Relaxed surfaces of La3Sb3N (C2/m)

Miller indices refer to the conventional cell with roughly a = 8.2 Å, b = 11.5 Å, c = 9.0 Å, beta = 102.7°. A slab's termination, or an adsorbate's site, needn't be the most stable one. Unless it was free, the lattice is the bulk crystal's, which may come from another functional.

A (11-1) slab (12 La, 4 N and 12 Sb atoms), relaxed in RPBE:
28
Lattice="7.16 0 0 3.6339 10.2195 0 0 0 25.8656" pbc="T T F"
Sb 4.962 7.224 7.982
Sb 2.265 2.695 8.213
La 6.14 3.863 8.475
Sb 7.338 8.76 8.576
La 0.402 0.149 9.086
La 2.212 5.753 9.268
N 6.21 1.977 9.812
N 7.31 4.984 10.16
La 4.147 1.391 10.633
La 6.104 6.723 11.138
Sb 8.954 8.58 11.079
La 7.647 3.178 11.622
Sb 3.751 4.492 11.77
Sb 4.881 9.822 12.314
Sb 5.913 0.398 13.552
Sb 7.043 5.728 14.095
La 3.147 7.042 14.243
La 4.69 3.497 14.728
Sb 1.84 1.64 14.786
La 6.647 8.828 15.233
N 3.484 5.236 15.705
N 4.584 8.243 16.054
La 8.582 4.467 16.598
La 10.392 10.07 16.78
Sb 3.456 1.459 17.29
La 4.654 6.357 17.391
Sb 8.529 7.525 17.653
Sb 5.832 2.996 17.883

A (11-1) slab with O added as an adsorbate (12 La, 4 N, 1 O and 12 Sb atoms), relaxed in RPBE with the first 14 atoms held:
29
Lattice="7.16 0 0 -3.526 10.2195 0 0 0 25.8656" pbc="T T F"
Sb -2.198 7.224 6.732
Sb 2.265 2.695 6.963
La -1.02 3.863 7.225
Sb 0.178 8.76 7.326
La 0.402 0.149 7.836
La 2.212 5.753 8.018
N 6.21 1.977 8.562
N 0.15 4.984 8.91
La 4.147 1.391 9.383
Sb 1.794 8.58 9.829
La -1.056 6.723 9.888
La 0.487 3.178 10.372
Sb 3.751 4.492 10.52
Sb -2.279 9.822 11.064
Sb 5.798 0.323 12.294
La 3.19 7.066 13.079
Sb -0.128 6.048 13.174
La 4.824 3.541 13.536
La -0.873 9.371 13.933
Sb 0.548 1.771 14.035
N 3.555 5.17 14.51
N -2.717 8.268 14.703
La 1.769 4.286 15.525
Sb 0.816 7.296 15.664
Sb 3.676 1.589 16.074
La 4.884 6.507 16.257
La 3.131 9.541 16.251
Sb 6.222 2.716 16.569
O 3.879 7.984 17.508

A (11-1) slab with O added as an adsorbate (12 La, 4 N, 1 O and 12 Sb atoms), relaxed in RPBE with the first 14 atoms held:
29
Lattice="7.16 0 0 -3.526 10.2195 0 0 0 25.8656" pbc="T T F"
Sb -2.198 7.224 6.732
Sb 2.265 2.695 6.963
La -1.02 3.863 7.225
Sb 0.178 8.76 7.326
La 0.402 0.149 7.836
La 2.212 5.753 8.018
N 6.21 1.977 8.562
N 0.15 4.984 8.91
La 4.147 1.391 9.383
Sb 1.794 8.58 9.829
La -1.056 6.723 9.888
La 0.487 3.178 10.372
Sb 3.751 4.492 10.52
Sb -2.279 9.822 11.064
Sb 5.903 0.394 12.28
Sb -0.112 5.719 12.845
La 3.188 7.023 12.949
La 4.665 3.517 13.531
Sb 1.949 1.607 13.656
La -0.582 8.743 13.967
N 3.429 5.253 14.435
N -2.663 8.24 14.784
La 1.416 4.532 15.493
La 3.275 10.111 15.507
Sb 3.485 1.304 16.18
La 4.437 6.337 16.282
Sb 5.773 2.977 16.662
Sb 1.201 7.848 16.766
O 2.294 5.949 17.022

A (11-1) slab (12 La, 4 N and 12 Sb atoms), relaxed in RPBE with the first 14 atoms held:
28
Lattice="7.16 0 0 -3.526 10.2195 0 0 0 25.8656" pbc="T T F"
Sb -2.198 7.224 6.732
Sb 2.265 2.695 6.963
La -1.02 3.863 7.225
Sb 0.178 8.76 7.326
La 0.402 0.149 7.836
La 2.212 5.753 8.018
N 6.21 1.977 8.562
N 0.15 4.984 8.91
La 4.147 1.391 9.383
Sb 1.794 8.58 9.829
La -1.056 6.723 9.888
La 0.487 3.178 10.372
Sb 3.751 4.492 10.52
Sb -2.279 9.822 11.064
Sb 5.918 0.397 12.31
Sb -0.111 5.734 12.847
La 3.157 7.05 12.993
Sb 1.847 1.649 13.537
La 4.698 3.504 13.484
La -0.508 8.836 13.98
N 3.49 5.238 14.462
N -2.569 8.246 14.799
La 1.425 4.473 15.348
La 3.238 10.079 15.526
Sb 3.468 1.464 16.034
La 4.655 6.364 16.143
Sb 1.377 7.528 16.41
Sb 5.835 3.006 16.642
